Relaxed surfaces of Sr2YFe3O8 (P4/mmm)

Miller indices refer to the conventional cell with roughly a = 3.9 Å, c = 11.9 Å. A slab's termination, or an adsorbate's site, needn't be the most stable one. Unless it was free, the lattice is the bulk crystal's, which may come from another functional.

A (104) slab (30 Fe, 80 O, 20 Sr and 10 Y atoms), relaxed in r2SCAN+U with the first 56 atoms held:
140
Lattice="7.7249 0 0 3.8625 19.3943 0 0 0 28.1849" pbc="T T F"
O 5.794 10.892 11.855
O 9.656 10.892 11.855
Fe 1.931 1.316 12.015
Fe 5.794 1.316 12.015
O 3.862 6.391 12.313
O 7.725 6.391 12.313
O 3.862 1.628 12.426
O 7.725 1.628 12.426
Y 3.862 4.01 12.37
Y 7.725 4.01 12.37
O 5.794 13.707 12.37
O 9.656 13.707 12.37
Fe 1.931 6.703 12.724
Fe 5.794 6.703 12.724
O 5.794 16.521 12.884
O 9.656 16.521 12.884
Sr 3.862 9.554 13.287
Sr 7.725 9.554 13.287
O 1.931 4.853 13.481
O 5.794 4.853 13.481
O 3.862 12.168 13.537
Fe 5.794 12.168 13.537
O 7.725 12.168 13.537
Fe 9.656 12.168 13.537
O 1.931 0.09 13.593
O 5.794 0.09 13.593
Sr 3.862 14.782 13.787
Sr 7.725 14.782 13.787
O 1.931 7.815 14.19
O 5.794 7.815 14.19
Fe 5.794 17.634 14.35
Fe 9.656 17.634 14.35
O 3.862 3.314 14.648
O 7.725 3.314 14.648
Y 3.862 0.933 14.704
Y 7.725 0.933 14.704
O 5.794 10.63 14.704
O 9.656 10.63 14.704
O 3.862 17.946 14.761
O 7.725 17.946 14.761
Fe 1.931 3.626 15.059
Fe 5.794 3.626 15.059
O 5.794 13.444 15.219
O 9.656 13.444 15.219
Sr 3.862 6.477 15.622
Sr 7.725 6.477 15.622
O 1.931 1.776 15.815
O 5.794 1.776 15.815
Fe 1.931 9.091 15.872
O 3.862 9.091 15.872
Fe 5.794 9.091 15.872
O 7.725 9.091 15.872
O 5.794 16.407 15.928
O 9.656 16.407 15.928
Sr 3.862 11.705 16.122
Sr 7.725 11.705 16.122
O 1.931 0.511 7.899
O 5.794 2.954 8.445
O 1.931 3.229 8.357
O 3.795 18.295 8.656
O 7.793 18.295 8.656
Sr 3.869 15.579 8.818
Sr 7.719 15.579 8.818
Fe 5.794 18.531 8.904
Sr 3.753 1.864 8.984
Sr 7.835 1.864 8.984
Fe 9.656 18.398 9.064
O 5.794 6.314 9.206
O 1.931 6.395 9.234
O 5.794 14.049 9.541
Fe 5.794 4.36 9.6
Fe 1.931 4.479 9.623
O 9.656 14.033 9.552
O 5.794 16.851 9.783
O 3.866 9.585 9.953
O 7.721 9.585 9.953
O 9.656 16.776 9.958
O 3.865 4.659 10.148
O 7.723 4.659 10.148
Y 3.885 6.963 10.065
Y 7.702 6.963 10.065
O 5.794 0.169 10.534
Fe 1.931 9.661 10.467
Fe 5.794 9.669 10.464
O 1.931 0.085 10.599
Sr 3.857 12.641 10.926
Sr 7.731 12.641 10.926
Fe 5.794 15.2 11.168
Fe 9.656 15.201 11.182
O 3.874 15.351 11.24
O 7.714 15.351 11.24
O 1.931 3.125 11.294
O 5.794 8.034 11.326
O 5.794 3.15 11.351
O 1.931 8.057 11.364
Sr 3.89 17.893 11.582
Sr 7.697 17.893 11.582
O 1.931 4.844 16.493
O 5.794 4.853 16.491
Fe 5.794 14.602 16.648
Fe 9.656 14.612 16.646
O 3.833 0.242 16.944
O 7.754 0.242 16.944
O 1.931 7.601 17.102
O 3.865 14.853 17.115
O 7.723 14.853 17.115
Y 3.862 17.361 17.09
Y 7.725 17.361 17.09
O 5.794 7.565 17.237
Fe 5.794 0.519 17.453
Fe 1.931 0.645 17.505
O 9.656 10.248 17.708
O 5.794 10.268 17.691
Fe 1.931 5.945 18.025
O 5.794 13.171 18.03
O 9.656 13.16 18.018
O 9.656 18.048 18.087
Fe 5.794 5.791 18.225
O 5.794 18.07 18.166
Sr 3.873 8.668 18.348
Sr 7.714 8.668 18.348
Sr 4.008 3.131 18.413
Sr 7.579 3.131 18.413
O 3.721 6.125 18.474
O 7.866 6.125 18.474
O 1.931 1.984 18.736
O 5.794 1.688 18.793
Fe 5.794 11.609 18.985
Fe 9.656 11.603 18.989
Y 3.842 14.251 19.31
Y 7.746 14.251 19.31
O 3.905 16.56 19.319
O 7.683 16.56 19.319
O 5.794 4.469 19.391
O 3.863 11.678 19.506
O 7.724 11.678 19.506
Fe 9.656 16.721 19.563
Fe 5.794 16.778 19.626
O 9.656 14.838 20.201
O 5.794 14.902 20.153

A (101) slab (18 Fe, 48 O, 12 Sr and 6 Y atoms), relaxed in r2SCAN+U with the first 32 atoms held:
84
Lattice="7.7249 0 0 0 12.3434 0 0 0 26.1813" pbc="T T F"
O 1.931 1.75 11.144
O 5.794 1.75 11.144
O 1.931 8.601 11.368
O 5.794 8.601 11.368
O 0 3.754 11.805
Fe 1.931 3.754 11.805
O 3.862 3.754 11.805
Fe 5.794 3.754 11.805
Y 0 9.926 11.805
Y 3.862 9.926 11.805
O 1.931 11.251 12.241
O 5.794 11.251 12.241
O 1.931 5.759 12.465
O 5.794 5.759 12.465
Fe 1.931 7.507 13.041
Fe 5.794 7.507 13.041
Sr 0 1.46 13.082
Sr 3.862 1.46 13.082
O 0 7.997 13.203
O 3.862 7.997 13.203
O 1.931 3.15 13.639
O 5.794 3.15 13.639
O 0 10.646 14.076
O 3.862 10.646 14.076
Sr 0 4.84 14.196
Sr 3.862 4.84 14.196
Fe 1.931 11.136 14.237
Fe 5.794 11.136 14.237
O 1.931 0.541 14.813
O 5.794 0.541 14.813
O 1.931 7.393 15.037
O 5.794 7.393 15.037
O 0 4.768 7.913
O 3.862 4.768 7.913
O 1.931 10.024 7.927
O 5.794 10.024 7.927
Fe 1.931 5.145 8.209
Fe 5.794 5.145 8.209
Y 0 11.079 8.332
Y 3.862 11.079 8.332
O 1.931 0.355 8.638
O 5.794 0.355 8.638
O 1.931 6.839 9.002
O 5.794 6.839 9.002
Fe 1.931 8.685 9.3
Fe 5.794 8.685 9.3
Sr 0 2.532 9.441
Sr 3.862 2.532 9.441
O 0 9.164 9.595
O 3.862 9.164 9.595
O 1.931 4.197 9.837
O 5.794 4.197 9.837
O 0 11.833 10.427
O 3.862 11.833 10.427
Fe 1.931 0.015 10.537
Fe 5.794 0.015 10.537
Sr 0 6.138 10.558
Sr 3.862 6.138 10.558
Fe 1.931 2.416 15.5
Fe 5.794 2.416 15.5
O 0 2.547 15.484
O 3.862 2.547 15.484
Y 0 8.795 15.482
Y 3.862 8.795 15.482
O 1.931 9.958 15.799
O 5.794 9.958 15.799
O 1.931 4.612 16.045
O 5.794 4.612 16.045
Fe 1.931 6.355 16.587
Fe 5.794 6.355 16.587
O 0 6.471 16.996
O 3.862 6.471 16.996
Sr 0 0.358 17.172
Sr 3.862 0.358 17.172
O 1.931 2.254 17.483
O 5.794 2.254 17.483
Sr 0 3.784 17.565
Sr 3.862 3.784 17.565
O 0 9.434 17.671
O 3.862 9.434 17.671
Fe 1.931 9.982 17.748
Fe 5.794 9.982 17.748
O 1.931 11.686 18.204
O 5.794 11.686 18.204

A (103) slab (24 Fe, 64 O, 16 Sr and 8 Y atoms), relaxed in r2SCAN+U with the first 46 atoms held:
112
Lattice="7.7249 0 0 0 16.4835 0 0 0 26.3883" pbc="T T F"
O 0 7.972 11.427
O 3.862 7.972 11.427
Sr 0 0.004 11.698
Sr 3.862 0.004 11.698
Y 0 5.623 11.821
Y 3.862 5.623 11.821
Fe 1.931 8.339 11.79
Fe 5.794 8.339 11.79
O 0 13.865 11.821
Fe 1.931 13.865 11.821
O 3.862 13.865 11.821
Fe 5.794 13.865 11.821
Fe 1.931 2.907 11.851
Fe 5.794 2.907 11.851
Sr 0 11.242 11.943
Sr 3.862 11.242 11.943
O 0 3.273 12.214
O 3.862 3.273 12.214
O 1.931 6.615 12.801
O 5.794 6.615 12.801
O 1.931 9.648 13.084
O 5.794 9.648 13.084
O 1.931 12.507 13.194
O 5.794 12.507 13.194
O 1.931 15.366 13.304
O 5.794 15.366 13.304
O 1.931 1.916 13.587
O 5.794 1.916 13.587
O 0 5.257 14.175
O 3.862 5.257 14.175
Sr 0 13.772 14.445
Sr 3.862 13.772 14.445
Fe 1.931 5.624 14.537
Fe 5.794 5.624 14.537
Fe 1.931 0.191 14.598
Fe 5.794 0.191 14.598
Y 0 2.908 14.568
Y 3.862 2.908 14.568
O 0 11.149 14.568
Fe 1.931 11.149 14.568
O 3.862 11.149 14.568
Fe 5.794 11.149 14.568
Sr 0 8.526 14.69
Sr 3.862 8.526 14.69
O 0 0.558 14.961
O 3.862 0.558 14.961
O 1.931 1.49 7.699
O 1.931 4.365 7.9
O 5.794 4.042 8.029
O 5.794 7.464 8.366
O 1.931 7.571 8.428
Sr 0.153 2.97 8.454
Sr 3.709 2.97 8.454
O 3.868 10.855 8.604
O 7.719 10.855 8.604
O 4.001 16.418 8.826
O 7.587 16.418 8.826
Fe 1.931 0.326 9.025
Fe 5.794 5.547 9.053
Fe 1.931 5.693 9.086
Y 3.896 8.195 9.124
Y 7.692 8.195 9.124
Fe 1.931 10.945 9.099
Fe 5.794 10.955 9.091
Fe 5.794 0.188 9.241
Sr 0.013 13.926 9.307
Sr 3.849 13.926 9.307
O 3.878 5.975 9.537
O 7.709 5.975 9.537
O 5.794 9.509 10.234
O 1.931 12.445 10.214
O 5.794 12.437 10.225
O 1.931 9.569 10.299
O 1.931 15.175 10.26
O 5.794 15.151 10.386
O 1.931 1.478 10.616
O 5.794 1.486 10.605
O 1.931 4.628 10.902
O 5.794 4.634 10.937
O 1.931 3.896 15.451
O 5.794 3.902 15.486
O 1.931 7.044 15.783
O 5.794 7.052 15.772
O 1.931 9.863 16.002
O 5.794 9.839 16.128
O 5.794 15.445 16.089
O 1.931 12.577 16.163
O 5.794 12.569 16.174
O 1.931 15.505 16.154
O 0.016 2.556 16.851
O 3.847 2.556 16.851
Fe 1.931 8.343 17.147
Sr 3.876 11.088 17.081
Sr 7.711 11.088 17.081
Y 0.033 0.335 17.265
Y 3.829 0.335 17.265
Fe 5.794 2.837 17.302
Fe 1.931 2.984 17.335
Fe 1.931 14.059 17.297
Fe 5.794 14.069 17.29
Fe 5.794 8.205 17.363
O 0.138 8.596 17.562
O 3.724 8.596 17.562
O 0.006 14.159 17.784
O 3.857 14.159 17.784
Sr 4.015 5.561 17.934
Sr 7.572 5.561 17.934
O 5.794 0.959 17.96
O 1.931 1.066 18.022
O 1.931 4.488 18.36
O 5.794 4.166 18.488
O 5.794 7.041 18.689

A (313) slab (30 Fe, 80 O, 20 Sr and 10 Y atoms), relaxed in r2SCAN+U with the first 56 atoms held:
140
Lattice="12.2142 0 0 -1.2214 12.2828 0 0 0 27.6539" pbc="T T F"
O 4.275 0.309 11.626
O 10.382 0.309 11.626
Sr 9.771 6.083 11.741
O 7.329 10.16 11.746
Y 6.107 1.822 11.793
O 3.664 5.766 11.84
O -0.611 7.963 11.793
O 5.496 7.963 11.793
Sr 1.221 9.844 11.845
O 1.832 3.335 11.96
O 7.939 3.335 11.96
Fe 3.664 4.01 12.389
Fe 7.329 8.145 12.376
Fe -1.221 12.281 12.363
O 1.832 0.673 12.792
O 7.939 0.673 12.792
Sr 1.221 6.447 12.907
O 10.993 10.525 12.912
Y 9.771 2.186 12.959
O 7.329 6.131 13.006
O 3.054 8.328 12.959
O 9.161 8.328 12.959
Sr 4.886 10.208 13.011
O 5.496 3.7 13.126
O 11.603 3.7 13.126
Fe 3.664 0.363 13.529
Fe 10.993 8.51 13.542
Fe 7.329 4.374 13.555
O 5.496 1.037 13.958
O 11.603 1.037 13.958
Y 1.221 2.551 14.125
Sr 4.886 6.812 14.073
O 0.611 8.692 14.125
O 6.718 8.692 14.125
O 2.443 10.889 14.078
O 10.993 6.495 14.172
Sr 8.55 10.572 14.177
O 3.054 4.064 14.292
O 9.161 4.064 14.292
Fe 7.329 0.727 14.695
Fe 10.993 4.738 14.721
Fe 2.443 8.874 14.708
O 3.054 1.402 15.124
O 9.161 1.402 15.124
Sr 8.55 7.176 15.239
O 6.107 11.253 15.244
Y 4.886 2.915 15.291
O 2.443 6.859 15.338
O 4.275 9.056 15.291
O 10.382 9.056 15.291
Sr 0 10.937 15.343
O 0.611 4.428 15.458
O 6.718 4.428 15.458
Fe 10.993 1.092 15.861
Fe 2.443 5.103 15.887
Fe 6.107 9.239 15.874
Fe 5.161 6.253 7.918
O 10.59 11.763 8.05
O 6.865 6.615 8.132
Fe 9.06 10.637 8.081
O 4.465 4.585 8.245
O 8.479 8.915 8.289
O 4.727 10.93 8.388
Y 7.263 0.644 8.552
O 5.018 1.166 8.623
Sr 2.59 9.246 8.56
O 9.082 1.972 8.694
Fe 8.629 7.044 8.91
Fe 5.011 2.941 9.005
O 4.252 7.431 8.977
Fe -0.079 11.173 8.989
O 1.727 11.678 9.25
O 7.855 11.597 9.268
O 10.451 7.21 9.389
Sr 6.231 9.252 9.445
O 0.111 9.369 9.391
Y 10.992 1.17 9.509
O 0.646 2.473 9.744
O 6.74 2.881 9.681
Sr 2.433 5.111 9.744
O 8.591 5.174 9.706
Fe 3.663 11.705 9.818
Fe 8.652 3.362 9.973
Fe -0.064 7.419 10.064
O 1.895 7.511 10.331
O 6.781 0.06 10.551
O 7.94 7.592 10.628
O -0.63 12.085 10.553
Y 2.381 1.352 10.704
O 4.103 3.039 10.686
O 0.155 5.462 10.716
Sr 6.362 5.567 10.748
Sr 9.771 9.442 10.74
O 3.579 9.833 10.671
O 10.4 2.991 10.84
Fe -0.018 3.654 11.185
Fe 3.674 7.873 11.186
Fe 7.362 11.917 11.229
O 0.597 1.7 16.235
O 6.823 1.837 16.224
Y 8.565 3.349 16.388
O 6.202 7.15 16.392
Sr -0.015 7.624 16.384
O 7.909 9.369 16.384
O 9.73 11.602 16.428
O 4.226 4.698 16.512
O 10.409 4.868 16.531
O 1.765 9.382 16.52
Fe 2.456 1.431 17.034
Sr 3.675 11.28 16.953
Fe 9.751 9.678 17.114
Fe 6.11 5.384 17.297
O 4.256 2.009 17.414
O 10.402 2.192 17.397
O 1.136 11.925 17.421
Y 0.013 3.531 17.538
O 5.611 9.618 17.559
O -0.617 9.857 17.577
Sr 3.578 7.837 17.683
Sr 7.314 11.615 17.684
O 1.93 5.245 17.821
O 8.06 5.415 17.802
O 9.847 7.607 17.823
Fe 6.064 1.832 18.013
Fe 9.858 5.757 18.103
Fe 1.195 9.973 18.342
O 6.069 3.634 18.396
O 6.523 0.199 18.531
O 1.793 2.572 18.472
Y 3.809 4.051 18.535
Sr 7.306 8.006 18.467
Sr -0.978 12.166 18.633
O 4.952 6.048 18.712
O 0.84 7.9 18.829
O 2.849 9.956 18.827
O 9.045 10.129 18.878
Fe 0.717 6.102 18.999
O 11.331 5.098 19.11
Sr 11.013 8.828 19.791
O 0.336 10.59 19.835

A (104) slab (30 Fe, 80 O, 20 Sr and 10 Y atoms, net moment 1.9 μB), relaxed in r2SCAN+U with the first 70 atoms held:
140
Lattice="7.7249 0 0 3.8625 19.3943 0 0 0 29.6023" pbc="T T F"
O 1.931 3.281 11.966
O 5.794 3.281 11.966
Sr 3.862 15.708 12.37
Sr 7.725 15.708 12.37
O 5.794 11.007 12.563
O 9.656 11.007 12.563
O 3.862 18.322 12.62
Fe 5.794 18.322 12.62
O 7.725 18.322 12.62
Fe 9.656 18.322 12.62
O 1.931 6.244 12.676
O 5.794 6.244 12.676
Sr 3.862 1.542 12.87
Sr 7.725 1.542 12.87
O 5.794 13.969 13.273
O 9.656 13.969 13.273
Fe 1.931 4.393 13.433
Fe 5.794 4.393 13.433
O 3.862 9.468 13.731
O 7.725 9.468 13.731
O 3.862 4.705 13.843
O 7.725 4.705 13.843
Y 3.862 7.087 13.787
Y 7.725 7.087 13.787
O 5.794 16.784 13.787
O 9.656 16.784 13.787
Fe 5.794 9.78 14.141
Fe 9.656 9.78 14.141
O 1.931 0.204 14.301
O 5.794 0.204 14.301
Sr 3.862 12.631 14.704
Sr 7.725 12.631 14.704
O 1.931 7.93 14.898
O 5.794 7.93 14.898
O 1.931 3.167 15.011
O 5.794 3.167 15.011
O 3.862 15.245 14.954
Fe 5.794 15.245 14.954
O 7.725 15.245 14.954
Fe 9.656 15.245 14.954
Sr 3.862 17.859 15.204
Sr 7.725 17.859 15.204
O 5.794 10.892 15.608
O 9.656 10.892 15.608
Fe 1.931 1.316 15.767
Fe 5.794 1.316 15.767
Y 3.862 4.01 16.122
Y 7.725 4.01 16.122
O 3.862 6.391 16.065
O 7.725 6.391 16.065
O 5.794 13.707 16.122
O 9.656 13.707 16.122
O 3.862 1.628 16.178
O 7.725 1.628 16.178
Fe 1.931 6.703 16.476
Fe 5.794 6.703 16.476
O 5.794 16.521 16.636
O 9.656 16.521 16.636
Sr 3.862 9.554 17.039
Sr 7.725 9.554 17.039
O 1.931 4.853 17.233
O 5.794 4.853 17.233
O 1.931 0.09 17.346
O 5.794 0.09 17.346
O 3.862 12.168 17.289
Fe 5.794 12.168 17.289
O 7.725 12.168 17.289
Fe 9.656 12.168 17.289
Sr 3.862 14.782 17.539
Sr 7.725 14.782 17.539
O 3.862 4.995 7.635
O 7.725 4.995 7.635
Sr 3.863 2.29 7.913
Sr 7.724 2.29 7.913
Fe 1.931 5.167 8.122
Fe 5.794 5.168 8.122
O 1.931 0.741 8.656
O 5.794 0.744 8.655
O 1.931 3.489 8.957
O 5.794 3.491 8.958
O 1.931 6.123 9.721
O 5.794 6.125 9.72
Sr 3.86 18.697 10.078
Sr 7.727 18.697 10.078
Fe 1.931 1.922 10.246
Fe 5.794 1.924 10.248
O 3.862 2.066 10.344
O 7.725 2.066 10.344
O 1.931 9.328 10.532
O 5.794 9.329 10.532
Sr 3.863 4.654 10.688
Sr 7.725 4.654 10.688
Fe 1.931 7.462 11.009
Fe 5.794 7.463 11.009
O 5.794 17.102 11.037
O 9.656 17.102 11.034
Y 3.862 9.993 11.437
Y 7.725 9.993 11.437
O 3.862 12.679 11.373
O 7.725 12.679 11.373
O 1.931 0.484 11.529
O 5.794 0.487 11.529
O 3.862 7.708 11.524
O 7.725 7.708 11.524
Fe 5.794 12.734 11.874
Fe 9.656 12.734 11.874
O 1.931 8.067 17.602
O 5.794 8.063 17.616
Fe 5.794 17.686 18.065
Fe 9.656 17.688 18.065
O 3.909 3.325 18.387
O 7.678 3.325 18.387
Y 3.87 1.018 18.475
Y 7.718 1.018 18.475
O 3.862 17.974 18.547
O 7.725 17.974 18.547
Fe 1.931 3.568 18.659
Fe 5.794 3.633 18.714
O 5.794 10.809 18.702
O 9.656 10.799 18.697
O 5.794 13.518 19.076
O 9.656 13.509 19.081
O 1.931 1.775 19.546
O 5.794 1.844 19.521
O 5.794 16.376 19.534
O 9.656 16.364 19.523
Sr 3.863 11.868 19.704
Sr 7.724 11.868 19.704
Fe 5.794 14.779 20.429
Fe 9.656 14.77 20.433
O 3.832 0.325 20.738
O 7.755 0.325 20.738
Y 3.835 17.402 20.755
Y 7.752 17.402 20.755
Fe 1.931 0.518 21.04
Fe 5.794 0.484 20.984
O 3.861 14.841 20.964
O 7.726 14.841 20.964
O 5.794 18.085 21.623
O 9.656 18.03 21.669

A (113) slab (18 Fe, 48 O, 12 Sr and 6 Y atoms), relaxed in r2SCAN+U with the first 31 atoms held:
84
Lattice="5.4623 0 0 -2.7312 14.3029 0 0 0 28.8816" pbc="T T F"
Fe 0 3.24 12.202
Fe 2.731 8.043 12.227
Fe 0 12.74 12.177
O -1.366 11.535 13.001
O 1.366 11.535 13.001
Sr 2.731 4.698 13.221
O 0 14.248 13.232
O 1.366 2.458 13.321
O 4.097 2.458 13.321
Y 0 9.609 13.321
Sr 0 0.217 13.422
O 0 4.97 13.411
O -1.366 7.684 13.642
O 1.366 7.684 13.642
Fe 2.731 1.675 14.441
Fe 2.731 11.175 14.416
Fe 0 6.479 14.466
O -1.366 9.97 15.24
O 1.366 9.97 15.24
Sr 0 3.134 15.46
O 2.731 12.684 15.47
O 1.366 0.893 15.56
O 4.097 0.893 15.56
Y 2.731 8.045 15.56
O 2.731 3.406 15.65
Sr 0 12.955 15.66
O 1.366 6.119 15.88
O 4.097 6.119 15.88
Fe 0 0.111 16.679
Fe 2.731 4.914 16.704
Fe 0 9.611 16.654
Fe 0 6.546 8.044
Fe 2.731 1.298 8.178
O 1.35 0.079 8.423
O 4.112 0.079 8.423
O 1.388 5.615 8.635
O 4.074 5.615 8.635
O 0 8.193 8.829
O 2.731 3.021 8.861
Sr 0 3.383 9.026
Sr 2.731 8.416 9.141
Y 0 12.656 9.055
O -1.354 10.831 9.281
O 1.354 10.831 9.281
Fe 2.731 4.808 9.819
Fe -2.731 14.3 9.787
Fe 0 9.704 9.97
O 0 1.579 10.849
O -1.367 13.156 10.812
O 1.367 13.156 10.812
O 2.731 6.612 11.038
O 1.352 4.136 11.057
O 4.111 4.136 11.057
Y 2.731 11.26 11.053
Sr 2.731 1.792 11.227
Sr 0 6.323 11.191
O -1.375 9.182 11.367
O 1.375 9.182 11.367
O -1.362 8.433 17.433
O 1.362 8.433 17.433
Sr 2.731 1.591 17.658
O 0 11.123 17.716
O -1.32 13.654 17.825
O 1.32 13.654 17.825
Y 0 6.561 17.883
O 0 1.83 18.01
Sr 2.731 11.293 18.02
O 1.37 4.488 18.078
O 4.092 4.488 18.078
Fe 2.731 8.056 18.929
Fe 0 3.394 19.03
Fe 0 12.855 18.961
O 1.411 6.824 19.595
O 4.052 6.824 19.595
Y 2.731 5.098 19.803
O 2.731 9.62 19.822
Sr 2.731 14.156 19.897
O -1.28 12.163 19.966
O 1.28 12.163 19.966
O 2.731 0.59 20.098
Sr 0 9.991 20.05
O 1.352 3.274 20.487
O 4.111 3.274 20.487
Fe 2.731 2.176 20.896

A (100) slab (18 Fe, 48 O, 12 Sr and 6 Y atoms), relaxed in r2SCAN+U with the first 28 atoms held:
84
Lattice="7.7249 0 0 -3.8625 11.7235 0 0 0 25.0562" pbc="T T F"
O 0 1.395 11.562
O 3.862 1.395 11.562
Fe 1.931 1.91 11.562
Fe 5.794 1.91 11.562
O 1.931 3.751 11.562
O 5.794 3.751 11.562
Fe -1.931 5.862 11.562
O 0 5.862 11.562
Fe 1.931 5.862 11.562
O 3.862 5.862 11.562
O -1.931 7.973 11.562
O 1.931 7.973 11.562
Fe -1.931 9.813 11.562
Fe 1.931 9.813 11.562
O 0 10.329 11.562
O 3.862 10.329 11.562
Y 0 0 13.494
Y 3.862 0 13.494
O 1.931 1.395 13.494
O 5.794 1.395 13.494
Sr 0 4.082 13.494
Sr 3.862 4.082 13.494
O -1.931 5.862 13.494
O 1.931 5.862 13.494
Sr 0 7.641 13.494
Sr 3.862 7.641 13.494
O -1.931 10.329 13.494
O 1.931 10.329 13.494
O 0 5.862 7.619
O 3.862 5.862 7.619
Fe -1.931 5.862 7.716
Fe 1.931 5.862 7.716
O 0 1.529 7.764
O 3.862 1.529 7.764
Fe 1.931 2.023 7.832
Fe 5.794 2.023 7.832
Fe -1.931 9.7 7.832
Fe 1.931 9.7 7.832
O 0 10.194 7.764
O 3.862 10.194 7.764
O 1.931 3.812 7.914
O 5.794 3.812 7.914
O -1.931 7.911 7.914
O 1.931 7.911 7.914
Y 0 0 9.513
Y 3.862 0 9.513
Sr 0 4.089 9.512
Sr 3.862 4.089 9.512
Sr 0 7.634 9.512
Sr 3.862 7.634 9.512
O 1.931 1.376 9.677
O 5.794 1.376 9.677
O -1.931 5.862 9.653
O 1.931 5.862 9.653
O -1.931 10.348 9.677
O 1.931 10.348 9.677
O 0 1.403 15.436
O 3.862 1.403 15.436
Fe 1.931 1.905 15.419
Fe 5.794 1.905 15.419
Fe -1.931 5.862 15.432
Fe 1.931 5.862 15.432
Fe -1.931 9.818 15.419
Fe 1.931 9.818 15.419
O 0 10.321 15.436
O 3.862 10.321 15.436
O 1.931 3.774 15.49
O 5.794 3.774 15.49
O 0 5.862 15.5
O 3.862 5.862 15.5
O -1.931 7.95 15.49
O 1.931 7.95 15.49
Y 0 0 17.175
Y 3.862 0 17.175
Sr 0 4.088 17.202
Sr 3.862 4.088 17.202
Sr 0 7.635 17.202
Sr 3.862 7.635 17.202
O 1.931 1.407 17.351
O 5.794 1.407 17.351
O -1.931 10.317 17.351
O 1.931 10.317 17.351
O -1.931 5.862 17.544
O 1.931 5.862 17.544

A (101) slab with H2O added as an adsorbate (12 Fe, 2 H, 33 O, 8 Sr and 4 Y atoms), relaxed in r2SCAN+U with the first 17 atoms held:
59
Lattice="7.7249 0 0 0 12.3434 0 0 0 22.737" pbc="T T F"
O 1.924 4.838 6.512
O 3.857 11.729 6.879
O 7.715 11.731 6.88
Fe 1.925 12.265 7.174
Fe 5.786 12.261 7.203
Sr 0.154 6.108 7.334
Sr 3.694 6.108 7.335
O 1.925 1.639 7.726
O 1.924 8.554 7.821
O 5.786 8.56 7.793
O 5.786 1.597 7.899
Fe 1.924 3.582 7.916
O 3.929 3.826 8.2
O 7.643 3.824 8.199
Y 0.007 9.904 8.304
Y 3.842 9.903 8.305
Fe 5.786 3.525 8.385
O 5.787 5.752 8.778
O 5.786 11.129 8.757
O 1.924 11.218 8.771
O 1.923 5.838 9.092
Fe 5.787 7.506 9.401
Fe 1.924 7.599 9.544
Sr 0.005 1.478 9.617
Sr 3.844 1.479 9.619
O 3.881 7.967 9.685
O 7.692 7.969 9.685
O 1.924 3.174 9.991
O 5.786 3.16 10.238
O 0.041 10.595 10.537
O 3.806 10.594 10.536
Sr 3.883 4.851 10.643
Sr 7.688 4.851 10.643
Fe 1.924 11.148 10.749
Fe 5.786 11.079 10.734
O 5.786 0.478 11.213
O 1.925 0.529 11.353
O 5.786 7.356 11.428
O 1.924 7.606 11.503
Fe 1.923 2.856 11.851
Y 3.941 8.695 11.893
Y 7.631 8.696 11.893
O 0.082 2.542 12.031
O 3.765 2.543 12.032
Fe 5.786 2.748 12.32
O 1.923 4.773 12.301
O 5.786 9.989 12.368
O 5.786 4.676 12.511
O 1.923 10.038 12.542
Fe 1.923 6.436 13.02
Sr 3.932 0.359 13.104
Sr 7.639 0.358 13.101
Fe 5.786 6.369 13.085
O 3.857 6.922 13.349
O 7.715 6.923 13.349
H 1.925 10.67 13.32
O 5.787 1.612 13.784
O 1.924 11.98 14.362
H 1.921 11.708 15.281

A (101) slab with H2O added as an adsorbate (12 Fe, 2 H, 33 O, 8 Sr and 4 Y atoms), relaxed in r2SCAN+U with the first 17 atoms held:
59
Lattice="7.7249 0 0 0 12.3434 0 0 0 22.737" pbc="T T F"
O 1.924 4.838 6.512
O 3.857 11.729 6.879
O 7.715 11.731 6.88
Fe 1.925 12.265 7.174
Fe 5.786 12.261 7.203
Sr 0.154 6.108 7.334
Sr 3.694 6.108 7.335
O 1.925 1.639 7.726
O 1.924 8.554 7.821
O 5.786 8.56 7.793
O 5.786 1.597 7.899
Fe 1.924 3.582 7.916
O 3.929 3.826 8.2
O 7.643 3.824 8.199
Y 0.007 9.904 8.304
Y 3.842 9.903 8.305
Fe 5.786 3.525 8.385
O 5.787 5.757 8.779
O 1.924 11.197 8.759
O 5.786 11.151 8.756
O 1.923 5.818 9.09
Fe 5.787 7.507 9.422
Fe 1.924 7.586 9.544
Sr 0.048 1.462 9.578
Sr 3.801 1.461 9.581
O 3.867 7.993 9.698
O 7.706 7.994 9.698
O 1.923 3.136 10.08
O 5.787 3.153 10.211
O 3.851 10.635 10.525
O 7.722 10.635 10.524
Sr 0.037 4.797 10.664
Sr 3.81 4.797 10.665
Fe 5.786 11.09 10.741
Fe 1.924 11.083 10.761
O 1.924 0.51 11.291
O 5.787 0.495 11.313
O 5.786 7.371 11.43
O 1.924 7.474 11.506
Y 3.875 8.724 11.913
Y 7.698 8.723 11.913
O 3.852 2.472 11.982
O 7.721 2.473 11.983
Fe 1.923 2.696 12.024
Fe 5.786 2.706 12.124
O 1.924 4.644 12.442
O 5.787 10.009 12.389
O 1.924 10.065 12.418
O 5.786 4.616 12.507
Sr 0 0.22 12.963
Sr 3.846 0.223 12.968
Fe 5.786 6.347 13.033
Fe 1.924 6.361 13.045
O 3.86 6.889 13.353
O 7.712 6.889 13.353
O 1.923 1.463 13.899
O 5.787 1.475 13.912
H 1.918 2.078 14.635
H 5.796 2.056 14.677
